Relaxed structures from a DFT study of Sn on Se's site in free-standing monolayer InSe

They can include metastable forms and reference structures, such as a clean host or a free molecule. Learned potentials proposed many of the starting structures, and made any amorphous part.

A slab (In72Se71Sn, charge +1, net moment 3 μB), relaxed in r2SCAN+rVV10:
144
Lattice="24.0428 0 0 -12.0214 20.8217 0 0 0 21" pbc="T T F"
Se -0.002 2.312 7.686
Se 4.038 2.299 7.701
Se 8.024 2.308 7.712
Se 12.02 2.309 7.715
Se 16.016 2.309 7.71
Se 20.004 2.299 7.695
Se -2.007 5.816 7.702
Se 2.007 5.817 7.701
Se 6.017 5.787 7.71
Se 10.02 5.782 7.714
Se 14.021 5.783 7.714
Se 18.024 5.787 7.71
Se -4.01 9.264 7.713
Se 0 9.268 7.714
Se 4.008 9.264 7.711
Se 8.014 9.256 7.713
Se 12.021 9.253 7.713
Se 16.027 9.256 7.714
Se -6.009 12.725 7.715
Se -2.004 12.728 7.719
Se 2.002 12.728 7.719
Se 6.007 12.725 7.715
Se 10.015 12.721 7.713
Se 14.027 12.722 7.713
Se -8.007 16.186 7.712
Se -4.004 16.192 7.719
Se -0.001 16.194 7.719
Se 4.002 16.192 7.719
Se 8.004 16.186 7.709
Se 12.021 16.185 7.709
Se -9.99 19.644 7.701
Se 9.988 19.643 7.701
Se -5.999 19.657 7.712
Se -2.001 19.661 7.719
Se 1.999 19.661 7.718
Se 5.997 19.657 7.711
In 2.025 3.481 8.886
In 22.014 3.481 8.888
In 12.02 20.795 8.886
In 12.02 -0.001 8.996
In 6.039 3.478 8.983
In 10.025 3.472 8.991
In 14.016 3.472 8.991
In 18.003 3.477 8.979
In 8.025 6.947 8.988
In 12.02 6.943 8.992
In 16.015 6.947 8.989
In 0 6.969 8.987
In 4.029 6.96 8.982
In 20.012 6.959 8.982
In -2.008 10.421 8.994
In 2.008 10.421 8.995
In 6.016 10.415 8.991
In 10.02 10.409 8.991
In 14.021 10.409 8.991
In 18.025 10.416 8.992
In -4.008 13.88 8.996
In -0.001 13.884 8.998
In 4.006 13.88 8.996
In 8.011 13.872 8.99
In 12.021 13.866 8.988
In 16.03 13.871 8.991
In -6.004 17.343 8.993
In -2.001 17.349 8.997
In 1.999 17.349 8.997
In 6.003 17.341 8.992
In 10.01 17.318 8.981
In 14.03 17.321 8.983
In -7.991 20.806 8.986
In -3.997 20.819 8.994
In 3.995 20.819 8.992
In 7.987 20.809 8.982
In 2.141 3.551 11.68
In 21.899 3.552 11.68
In 12.021 20.652 11.678
In 12.021 -0.001 11.782
In 6.061 3.488 11.768
In 10.029 3.474 11.778
In 14.012 3.474 11.777
In 17.98 3.488 11.765
In 12.021 6.944 11.778
In 0.001 6.96 11.767
In 4.046 6.974 11.768
In 8.032 6.951 11.774
In 16.011 6.95 11.775
In 19.997 6.972 11.767
In -2.006 10.419 11.78
In 2.006 10.419 11.78
In 6.019 10.418 11.777
In 10.021 10.409 11.777
In 14.021 10.409 11.777
In 18.023 10.418 11.778
In -4.006 13.881 11.782
In -0.001 13.884 11.783
In 4.005 13.881 11.782
In 8.011 13.869 11.776
In 12.021 13.862 11.774
In 16.03 13.869 11.778
In -6.005 17.344 11.778
In -2.001 17.349 11.783
In 2 17.349 11.782
In 6.004 17.343 11.778
In 10.007 17.302 11.767
In 14.034 17.302 11.769
In -7.996 20.812 11.767
In -3.998 20.819 11.779
In 3.997 20.818 11.778
In 7.997 20.81 11.763
Se 4.028 2.318 13.034
Se 20.013 2.317 13.033
Se -2.017 5.799 13.036
Se 2.018 5.8 13.036
Se -10.012 19.645 13.036
Se 10.01 19.644 13.035
Se 8.026 2.311 13.061
Se 12.021 2.312 13.06
Se 16.016 2.31 13.059
Se 6.02 5.79 13.051
Se 10.02 5.784 13.056
Se 14.022 5.784 13.056
Se 18.023 5.788 13.052
Se -4.011 9.263 13.059
Se -0.001 9.253 13.055
Se 4.011 9.265 13.061
Se 8.016 9.257 13.055
Se 12.021 9.254 13.056
Se 16.026 9.256 13.056
Se -6.01 12.724 13.06
Se -2.003 12.724 13.059
Se 2.002 12.725 13.059
Se 6.009 12.725 13.059
Se 10.016 12.722 13.055
Se 14.025 12.722 13.055
Se -8.008 16.186 13.059
Se -4.007 16.194 13.059
Se 0 16.194 13.062
Se 4.006 16.194 13.059
Se 8.006 16.185 13.058
Se 12.02 16.185 13.051
Se -6.011 19.664 13.055
Se -2.003 19.663 13.059
Se 2.003 19.663 13.059
Se 6.01 19.664 13.05
Sn -0.002 2.305 13.314

A slab (In72Se71Sn, charge +2, net moment 2 μB), relaxed in HSE06:
144
Lattice="24.2335 0 0 -12.1167 20.9868 0 0 0 21" pbc="T T F"
Se 4.135 2.287 7.773
Se 8.115 2.321 7.817
Se 12.117 2.323 7.825
Se 16.118 2.32 7.817
Se 20.099 2.287 7.773
Se 6.062 5.831 7.85
Se 10.102 5.828 7.821
Se 14.131 5.829 7.821
Se -2.03 5.934 7.774
Se 2.029 5.934 7.774
Se 8.08 9.331 7.821
Se 12.117 9.326 7.82
Se 16.153 9.331 7.822
Se -4.049 9.364 7.819
Se 4.049 9.364 7.819
Se -6.052 12.828 7.825
Se -2.016 12.832 7.835
Se 2.016 12.831 7.836
Se 6.052 12.828 7.825
Se 10.095 12.82 7.822
Se 14.139 12.82 7.822
Se -8.05 16.294 7.819
Se -4.031 16.321 7.835
Se 0 16.322 7.835
Se 4.031 16.321 7.835
Se 8.05 16.294 7.819
Se -10.011 19.758 7.776
Se -2.015 19.813 7.835
Se 2.015 19.813 7.834
Se 10.011 19.758 7.776
Se 18.171 5.831 7.85
Se 0 9.332 7.872
Se 12.117 16.318 7.853
Se -6.054 19.817 7.87
Se 6.054 19.817 7.869
Se -0.001 2.331 8.79
In 2.382 3.706 9.03
In 21.85 3.707 9.03
In 12.117 20.566 9.032
In 8.109 -0.001 9.099
In 16.125 -0.001 9.098
In 6.147 3.497 9.086
In 10.122 3.506 9.085
In 14.111 3.506 9.085
In 18.086 3.497 9.085
In 0 7.021 9.117
In 8.107 7.011 9.083
In 12.117 7.002 9.08
In 16.126 7.012 9.084
In -4.085 7.072 9.087
In 4.084 7.071 9.087
In -2.035 10.52 9.1
In 2.035 10.519 9.1
In 6.079 10.51 9.086
In 10.103 10.489 9.081
In 14.13 10.489 9.081
In 18.154 10.51 9.086
In -4.038 13.991 9.093
In 0 13.998 9.097
In 4.038 13.991 9.094
In 8.073 13.963 9.087
In 12.117 13.956 9.085
In 16.16 13.963 9.086
In -10.053 17.41 9.089
In 10.053 17.41 9.089
In -6.043 17.461 9.099
In -2.012 17.484 9.097
In 2.013 17.484 9.096
In 6.043 17.462 9.099
In -8.055 20.974 9.117
In 0 20.984 9.093
In 8.054 20.974 9.117
Sn 0 2.329 11.469
In 16.128 -0.002 11.897
In 6.163 3.501 11.896
In 10.126 3.507 11.886
In 14.107 3.508 11.886
In 18.071 3.502 11.895
In 2.472 3.759 11.883
In 21.762 3.758 11.883
In 0 7.001 11.921
In 8.112 7.014 11.882
In 12.117 7.003 11.882
In 16.121 7.014 11.884
In 4.095 7.083 11.897
In 20.139 7.082 11.898
In -2.033 10.517 11.899
In 2.032 10.517 11.899
In 6.082 10.512 11.887
In 10.104 10.488 11.883
In 14.129 10.488 11.883
In 18.151 10.512 11.887
In -4.037 13.991 11.895
In 0 13.998 11.897
In 4.037 13.991 11.895
In 8.073 13.96 11.887
In 12.117 13.95 11.884
In 16.161 13.96 11.887
In 10.049 17.395 11.899
In 14.184 17.395 11.899
In -6.044 17.464 11.898
In -2.013 17.484 11.896
In 2.012 17.484 11.896
In 6.044 17.464 11.898
In 12.116 20.461 11.886
In -8.074 20.981 11.921
In -4.011 20.984 11.898
In 0 20.983 11.894
In 8.075 20.982 11.922
Se 6.074 5.838 13.125
Se 10.105 5.832 13.146
Se 14.128 5.832 13.147
Se 18.159 5.837 13.127
Se 0 9.332 13.136
Se 8.085 9.332 13.146
Se 12.117 9.326 13.143
Se 16.148 9.332 13.147
Se 10.096 12.815 13.147
Se 14.138 12.815 13.147
Se 12.117 16.303 13.129
Se -6.054 19.817 13.135
Se 6.054 19.817 13.134
Se 4.145 2.321 13.222
Se 8.127 2.325 13.168
Se 12.117 2.328 13.153
Se 16.107 2.326 13.167
Se 20.088 2.321 13.223
Se -2.063 5.925 13.224
Se 2.064 5.926 13.224
Se -4.059 9.371 13.169
Se 4.059 9.372 13.169
Se -6.056 12.826 13.154
Se -2.017 12.832 13.158
Se 2.017 12.833 13.158
Se 6.055 12.826 13.154
Se -8.048 16.282 13.169
Se -4.031 16.32 13.157
Se 0 16.322 13.158
Se 4.03 16.32 13.157
Se 8.048 16.282 13.17
Se -10.036 19.732 13.227
Se 10.035 19.731 13.227
Se -2.013 19.814 13.157
Se 2.014 19.814 13.156

A slab (In72Se71Sn, charge +2), relaxed in HSE06:
144
Lattice="24.2335 0 0 -12.1167 20.9868 0 0 0 21" pbc="T T F"
Se 20.067 2.292 7.722
Se -2.049 5.961 7.724
Se 4.125 2.28 7.848
Se 12.104 2.322 7.847
Se 16.093 2.318 7.819
Se 14.12 5.832 7.835
Se 2.024 5.918 7.829
Se 12.111 9.33 7.844
Se 16.146 9.34 7.835
Se -4.058 9.389 7.819
Se 4.048 9.354 7.849
Se -6.056 12.841 7.847
Se 8.06 16.302 7.848
Se -10.009 19.771 7.848
Se 10.023 19.772 7.828
Se 8.104 2.318 7.857
Se 6.058 5.826 7.885
Se 10.094 5.828 7.851
Se 18.16 5.838 7.857
Se 0 9.334 7.885
Se 8.077 9.33 7.854
Se -2.015 12.839 7.854
Se 2.02 12.829 7.859
Se 6.055 12.827 7.856
Se 10.095 12.824 7.853
Se 14.136 12.828 7.85
Se -8.053 16.307 7.856
Se -4.032 16.325 7.867
Se 0.001 16.322 7.86
Se 4.035 16.321 7.859
Se 12.12 16.324 7.883
Se -6.052 19.817 7.913
Se -2.018 19.814 7.867
Se 2.01 19.81 7.854
Se 6.053 19.817 7.883
Se -0.055 2.362 8.813
In 21.733 3.775 9.04
In 16.122 0.001 9.11
In 20.157 0.027 9.117
In 6.149 3.505 9.135
In 10.118 3.506 9.115
In 14.101 3.509 9.1
In 18.073 3.49 9.073
In 2.328 3.675 9.061
In -0.043 7.015 9.119
In 8.103 7.012 9.117
In 12.113 7.004 9.103
In 16.119 7.017 9.092
In -4.084 7.089 9.074
In 4.084 7.066 9.126
In -2.038 10.522 9.111
In 2.031 10.515 9.123
In 6.076 10.508 9.117
In 10.101 10.491 9.11
In 14.127 10.492 9.103
In 18.148 10.518 9.1
In -4.036 13.991 9.118
In 0.003 13.997 9.119
In 4.038 13.992 9.119
In 8.074 13.969 9.116
In 12.116 13.961 9.116
In 16.159 13.969 9.115
In 10.06 17.414 9.125
In 14.175 17.406 9.135
In -6.04 17.46 9.14
In -2.009 17.483 9.126
In 2.015 17.483 9.119
In 6.046 17.468 9.121
In 12.118 20.629 9.06
In -4.004 20.984 9.14
In 0.002 20.984 9.118
In -8.038 20.963 9.186
Sn -0.024 2.345 11.491
In 16.135 0.003 11.909
In 20.193 0.021 11.922
In 6.187 3.508 11.942
In 10.137 3.507 11.917
In 14.112 3.509 11.901
In 18.077 3.495 11.887
In 21.752 3.766 11.852
In -0.021 6.988 11.925
In 8.114 7.015 11.918
In 12.119 7.004 11.906
In 16.121 7.015 11.891
In -4.087 7.083 11.887
In 4.097 7.07 11.933
In -2.032 10.511 11.91
In 2.032 10.511 11.921
In 6.079 10.509 11.919
In 10.104 10.489 11.912
In 14.13 10.486 11.905
In 18.153 10.509 11.901
In -4.03 13.983 11.92
In 0.006 13.994 11.92
In 4.039 13.991 11.921
In 8.075 13.966 11.918
In 12.118 13.95 11.917
In 16.167 13.953 11.916
In 10.062 17.402 11.932
In 14.192 17.372 11.942
In -6.031 17.454 11.939
In -2.002 17.479 11.926
In 2.02 17.483 11.919
In 6.05 17.47 11.919
In 12.171 20.493 11.947
In -3.995 20.98 11.94
In 0.012 20.983 11.92
In 2.471 3.697 11.95
In -8.041 20.964 11.986
Se 18.164 5.836 13.112
Se -0.001 9.318 13.145
Se 6.067 19.827 13.143
Se 8.145 2.322 13.209
Se 12.128 2.328 13.179
Se 16.113 2.33 13.176
Se 20.089 2.336 13.227
Se 6.079 5.84 13.173
Se 10.111 5.833 13.175
Se 14.133 5.833 13.163
Se -2.077 5.921 13.229
Se 2.048 5.902 13.228
Se 8.085 9.333 13.179
Se 12.118 9.326 13.169
Se 16.151 9.329 13.163
Se -4.059 9.367 13.176
Se 4.054 9.364 13.199
Se -6.049 12.818 13.178
Se -2.01 12.823 13.178
Se 2.021 12.827 13.181
Se 6.058 12.826 13.182
Se 10.096 12.816 13.178
Se 14.14 12.812 13.174
Se -8.036 16.269 13.209
Se -4.016 16.308 13.189
Se 0.011 16.317 13.183
Se 4.039 16.322 13.18
Se 8.055 16.292 13.198
Se 12.118 16.299 13.172
Se -6.023 19.8 13.192
Se -1.995 19.809 13.189
Se 2.027 19.814 13.177
Se 10.051 19.76 13.227
Se 4.181 2.309 13.276
Se -10.008 19.707 13.278

A slab (In72Se71Sn, charge +1, net moment 1 μB), relaxed in HSE06:
144
Lattice="24.2335 0 0 -12.1167 20.9868 0 0 0 21" pbc="T T F"
Se 4.132 2.305 7.719
Se 2.043 5.923 7.715
Se 8.134 2.319 7.776
Se 12.132 2.324 7.797
Se 16.14 2.32 7.81
Se 20.147 2.293 7.815
Se 6.067 5.834 7.825
Se 10.114 5.833 7.784
Se 14.147 5.83 7.798
Se -2.013 5.888 7.792
Se -4.041 9.347 7.808
Se 8.089 9.339 7.782
Se 12.127 9.333 7.791
Se 16.163 9.329 7.803
Se 4.056 9.382 7.771
Se -6.052 12.828 7.811
Se -2.016 12.826 7.814
Se 2.016 12.834 7.808
Se 6.059 12.842 7.794
Se 10.103 12.833 7.796
Se 14.143 12.829 7.803
Se -8.06 16.31 7.811
Se -4.036 16.325 7.816
Se 0 16.323 7.814
Se 4.036 16.329 7.818
Se 8.059 16.314 7.806
Se -10.041 19.795 7.791
Se -2.013 19.814 7.811
Se 2.023 19.816 7.82
Se 10.04 19.797 7.809
Se 18.191 5.822 7.857
Se 0.003 9.314 7.861
Se 12.119 16.339 7.854
Se -6.067 19.83 7.865
Se 6.073 19.829 7.885
In 6.139 3.476 9.038
In 10.128 3.508 9.049
In 8.108 7.013 9.042
In 12.125 7.003 9.047
In 4.059 7.077 9.034
In 6.082 10.514 9.045
In 10.108 10.496 9.045
In 4.042 0.04 9.1
In 8.105 0.007 9.072
In 12.118 -0.001 9.068
In 16.133 0.001 9.093
Se 0.051 2.358 9.068
In 14.126 3.505 9.061
In 18.119 3.484 9.09
In 21.897 3.691 9.148
In -4.044 7.048 9.087
In 0.039 6.978 9.097
In 16.144 7.007 9.067
In -6.066 10.504 9.067
In -2.025 10.507 9.08
In 2.039 10.512 9.068
In 14.139 10.494 9.055
In -8.072 13.978 9.068
In -4.034 13.993 9.072
In 0 13.996 9.071
In 4.039 13.992 9.065
In 8.079 13.978 9.058
In 12.121 13.975 9.065
In 10.057 17.447 9.085
In -10.054 17.457 9.087
In -6.048 17.477 9.083
In -2.015 17.487 9.073
In 2.013 17.485 9.076
In 6.049 17.467 9.091
In 12.125 20.607 9.147
In 2.524 3.79 9.161
In 8.078 20.984 9.153
Sn 0.009 2.337 11.772
In 6.143 3.485 11.848
In 10.121 3.509 11.848
In 8.107 7.013 11.838
In 12.117 7.004 11.848
In 4.07 7.076 11.845
In 6.079 10.509 11.844
In 10.104 10.49 11.846
In 4.018 0.031 11.914
In 8.095 0.009 11.871
In 14.1 3.506 11.86
In 18.06 3.487 11.898
In 2.413 3.727 11.949
In 0.016 6.963 11.911
In 16.13 7.012 11.865
In -4.064 7.057 11.896
In -2.03 10.508 11.876
In 2.036 10.505 11.866
In 14.134 10.492 11.856
In 18.16 10.507 11.867
In -4.038 13.993 11.873
In -0.004 13.993 11.87
In 4.031 13.983 11.866
In 8.067 13.956 11.857
In 12.118 13.961 11.863
In 16.159 13.973 11.868
In -10.056 17.438 11.896
In 10.029 17.395 11.893
In -6.052 17.473 11.879
In -2.021 17.485 11.872
In 2.003 17.48 11.875
In 6.033 17.455 11.889
In -0.012 20.984 11.869
In 3.996 20.983 11.891
In 21.754 3.685 11.978
In 12.047 20.496 11.974
In 8.059 20.977 11.961
Se 8.136 2.335 13.132
Se 12.108 2.33 13.123
Se 6.073 5.839 13.061
Se 10.106 5.836 13.106
Se 14.124 5.834 13.117
Se 18.157 5.836 13.113
Se 0.002 9.326 13.099
Se 8.087 9.333 13.104
Se 12.117 9.328 13.108
Se 16.149 9.334 13.123
Se 4.07 9.378 13.128
Se -6.057 12.826 13.129
Se -2.02 12.831 13.133
Se 2.012 12.826 13.126
Se 6.052 12.819 13.119
Se 10.094 12.813 13.115
Se 14.138 12.816 13.123
Se -4.035 16.32 13.135
Se -0.01 16.317 13.131
Se 4.014 16.307 13.136
Se 12.112 16.305 13.109
Se -6.06 19.824 13.102
Se -2.023 19.814 13.129
Se 1.992 19.808 13.138
Se 6.016 19.797 13.137
Se 4.198 2.327 13.238
Se 16.076 2.323 13.161
Se -2.057 5.925 13.246
Se 2.095 5.974 13.235
Se -4.057 9.368 13.15
Se -8.053 16.288 13.152
Se 8.029 16.258 13.157
Se -10.036 19.742 13.246
Se 20.005 2.298 13.285
Se 9.972 19.673 13.282

A slab (In72Se71Sn, charge +1, net moment 1 μB), relaxed in HSE06:
144
Lattice="24.2335 0 0 -12.1167 20.9868 0 0 0 21" pbc="T T F"
Se 0.016 2.506 7.478
Se -2.061 5.996 7.532
Se 2.066 6.012 7.496
Se 4.129 2.252 7.684
Se 20.119 2.25 7.722
Se 6.081 5.831 7.725
Se 18.155 5.828 7.731
Se -4.071 9.398 7.706
Se 0 9.43 7.67
Se 4.073 9.405 7.702
Se 8.104 2.32 7.768
Se 12.121 2.326 7.783
Se 16.14 2.32 7.777
Se 10.108 5.827 7.761
Se 14.129 5.826 7.764
Se 8.094 9.347 7.759
Se 12.118 9.337 7.78
Se 16.142 9.345 7.764
Se -6.084 12.875 7.79
Se -2.034 12.887 7.756
Se 2.034 12.889 7.754
Se 6.085 12.879 7.787
Se 10.112 12.851 7.823
Se 14.122 12.851 7.824
Se -4.065 16.357 7.819
Se 0.001 16.358 7.796
Se 4.067 16.359 7.82
Se -2.026 19.826 7.803
Se 2.031 19.827 7.806
Se -8.13 16.382 7.898
Se 8.132 16.385 7.903
Se 12.116 16.362 7.936
Se -6.094 19.829 7.876
Se 6.101 19.832 7.887
Se -10.173 19.881 7.983
Se 10.178 19.885 7.995
In -2.079 3.63 8.646
In 2.119 3.656 8.637
In 0.012 7.06 8.815
In -4.063 7.058 8.923
In 4.059 7.059 8.911
In 0.009 0.338 9.046
In 6.082 3.502 8.982
In 10.108 3.503 9.029
In 14.13 3.502 9.033
In 18.153 3.507 9
In 8.092 7.007 8.997
In 12.117 6.999 9.024
In 16.143 7.006 9.003
In -6.078 10.527 9.01
In -2.034 10.539 8.962
In 2.035 10.541 8.96
In 6.082 10.53 9.007
In 10.104 10.497 9.042
In 14.131 10.497 9.044
In -4.05 14.016 9.048
In 0 14.017 9.024
In 4.051 14.016 9.047
In 4.025 0.024 9.134
In 8.086 0.012 9.063
In 12.118 0.003 9.051
In 16.151 0.011 9.071
In 8.095 14.006 9.081
In 12.117 13.984 9.116
In 16.14 14.006 9.082
In -6.063 17.496 9.12
In -2.023 17.501 9.063
In 2.024 17.5 9.064
In 6.063 17.495 9.125
In 20.213 0.013 9.159
In 10.125 17.521 9.214
In 14.111 17.52 9.209
Sn 0.022 1.837 11.473
In 2.27 3.627 11.451
In 21.978 3.602 11.481
In 0.007 6.988 11.616
In -4.048 7.012 11.726
In 4.041 7.01 11.716
In 6.091 3.494 11.788
In 10.103 3.499 11.829
In 14.13 3.498 11.833
In 18.14 3.496 11.805
In 8.082 6.991 11.796
In 12.116 6.985 11.824
In 16.151 6.991 11.803
In -2.02 10.49 11.76
In 2.02 10.491 11.758
In 6.053 10.473 11.806
In 10.095 10.463 11.843
In 14.139 10.464 11.844
In 18.182 10.474 11.81
In -4.032 13.979 11.849
In -0.001 13.986 11.823
In 4.03 13.977 11.848
In 8.09 0 11.861
In 16.138 -0.001 11.868
In 8.054 13.922 11.877
In 12.116 13.919 11.916
In 16.177 13.927 11.878
In -6.045 17.467 11.916
In -2.017 17.484 11.863
In 2.013 17.483 11.864
In 6.04 17.463 11.921
In -8.102 20.974 11.948
In -0.003 20.984 11.851
In 10.069 17.354 12.01
In 14.159 17.359 12.005
In 8.093 20.962 11.972
Se -1.984 5.783 12.889
Se 1.988 5.784 12.898
Se 3.987 2.403 13.03
Se 20.243 2.396 13.047
Se 6.026 5.834 13.01
Se 18.205 5.835 13.026
Se -4.014 9.299 13.031
Se 0 9.264 12.957
Se 4.015 9.297 13.024
Se 8.074 2.345 13.093
Se 12.115 2.336 13.095
Se 16.157 2.344 13.102
Se 10.087 5.83 13.075
Se 14.144 5.83 13.078
Se 8.06 9.303 13.074
Se 12.117 9.303 13.095
Se 16.174 9.304 13.077
Se -6.026 12.775 13.109
Se -2.007 12.789 13.067
Se 2.005 12.788 13.067
Se 6.024 12.772 13.108
Se 10.078 12.77 13.141
Se 14.155 12.772 13.141
Se -4.015 16.299 13.135
Se -0.002 16.304 13.106
Se 4.01 16.295 13.138
Se -6.041 19.826 13.143
Se -2.016 19.819 13.117
Se 2.009 19.818 13.12
In 12.092 20.669 13.103
Se -8.019 16.226 13.186
Se 8.014 16.219 13.188
Se 12.117 16.229 13.243
Se 6.027 19.819 13.156
Se 9.817 19.549 13.522
Se -9.843 19.57 13.491

A slab (In72Se71Sn, charge +1, net moment 3 μB), relaxed in HSE06:
144
Lattice="24.2335 0 0 -12.1167 20.9868 0 0 0 21" pbc="T T F"
Se 0 2.331 7.685
Se 4.068 2.319 7.683
Se 8.087 2.329 7.693
Se 12.117 2.329 7.693
Se 16.147 2.329 7.693
Se 20.166 2.319 7.683
Se 6.065 5.833 7.692
Se 10.1 5.829 7.692
Se 14.134 5.829 7.692
Se 18.169 5.833 7.692
Se -2.023 5.86 7.683
Se 2.023 5.86 7.683
Se -4.041 9.335 7.692
Se 0 9.337 7.696
Se 4.041 9.335 7.693
Se 8.079 9.329 7.692
Se 12.117 9.327 7.691
Se 16.155 9.329 7.692
Se -6.056 12.826 7.693
Se -2.019 12.827 7.696
Se 2.019 12.827 7.696
Se 6.057 12.826 7.693
Se 10.096 12.823 7.692
Se 14.137 12.823 7.692
Se -8.071 16.316 7.692
Se -4.036 16.321 7.696
Se 0 16.322 7.695
Se 4.037 16.321 7.696
Se 8.071 16.316 7.692
Se 12.117 16.315 7.691
Se -10.072 19.802 7.682
Se -6.049 19.815 7.696
Se -2.017 19.819 7.696
Se 2.017 19.819 7.696
Se 6.049 19.815 7.696
Se 10.072 19.802 7.682
In 2.046 3.512 8.853
In 6.086 3.507 8.944
In 10.106 3.501 8.949
In 14.128 3.501 8.949
In 18.148 3.507 8.943
In 22.188 3.512 8.853
In 0 7.019 8.947
In 4.061 7.014 8.944
In 8.09 7.002 8.948
In 12.117 6.998 8.947
In 16.143 7.002 8.948
In 20.173 7.014 8.944
In 6.065 10.498 8.948
In 10.1 10.491 8.947
In 14.133 10.491 8.947
In 18.168 10.498 8.948
In 8.077 13.982 8.948
In 12.117 13.976 8.947
In 16.157 13.982 8.948
In 10.092 17.46 8.943
In 14.142 17.46 8.943
In -8.057 20.974 8.946
In 8.057 20.974 8.946
In 12.117 20.956 8.852
In 8.089 -0.002 8.952
In 12.117 -0.001 8.951
In 16.145 -0.002 8.951
In -2.024 10.503 8.952
In 2.024 10.503 8.951
In -4.039 13.991 8.951
In 0 13.994 8.952
In 4.039 13.991 8.951
In -6.052 17.48 8.951
In -2.017 17.487 8.952
In 2.017 17.487 8.952
In 6.052 17.48 8.951
In 6.11 3.513 11.745
In 10.109 3.502 11.749
In 14.124 3.502 11.749
In 18.123 3.513 11.745
In 2.179 3.589 11.66
In 22.054 3.589 11.66
In 0 7.013 11.743
In 4.079 7.031 11.745
In 8.094 7.005 11.748
In 12.117 6.999 11.748
In 16.139 7.005 11.748
In 20.155 7.032 11.745
In 6.068 10.501 11.749
In 10.101 10.491 11.748
In 14.133 10.491 11.748
In 18.165 10.501 11.749
In 8.076 13.978 11.748
In 12.117 13.971 11.747
In 16.158 13.978 11.748
In 10.085 17.436 11.745
In 14.148 17.435 11.744
In 12.117 20.803 11.659
In -8.062 20.977 11.742
In 8.062 20.977 11.743
In 12.117 -0.001 11.751
In -2.023 10.502 11.751
In 2.023 10.502 11.751
In -4.038 13.991 11.751
In 0 13.994 11.751
In 4.038 13.991 11.751
In -6.052 17.481 11.751
In -2.017 17.487 11.751
In 2.017 17.487 11.751
In 6.052 17.481 11.751
In -4.029 20.984 11.751
In 4.029 20.985 11.751
Se 4.065 2.335 12.996
Se 8.093 2.329 13.012
Se 12.117 2.33 13.009
Se 16.141 2.329 13.012
Se 20.168 2.335 12.996
Se -2.036 5.849 12.996
Se 2.036 5.849 12.996
Se 6.068 5.835 13.005
Se 10.101 5.83 13.006
Se 14.132 5.83 13.006
Se 18.165 5.835 13.005
Se -4.045 9.341 13.012
Se 0 9.327 13.005
Se 4.045 9.341 13.012
Se 8.081 9.33 13.006
Se 12.117 9.327 13.005
Se 16.153 9.33 13.006
Se -6.057 12.825 13.009
Se -2.019 12.826 13.008
Se 2.019 12.826 13.008
Se 6.057 12.825 13.009
Se 10.096 12.821 13.006
Se 14.137 12.821 13.006
Se -8.068 16.311 13.012
Se -4.037 16.322 13.008
Se 0 16.323 13.008
Se 4.037 16.322 13.008
Se 8.068 16.311 13.012
Se 12.117 16.311 13.005
Se -10.088 19.796 12.995
Se -6.058 19.82 13.005
Se -2.018 19.819 13.008
Se 2.018 19.819 13.008
Se 6.058 19.82 13.005
Se 10.088 19.797 12.995
Sn 0 2.331 13.318
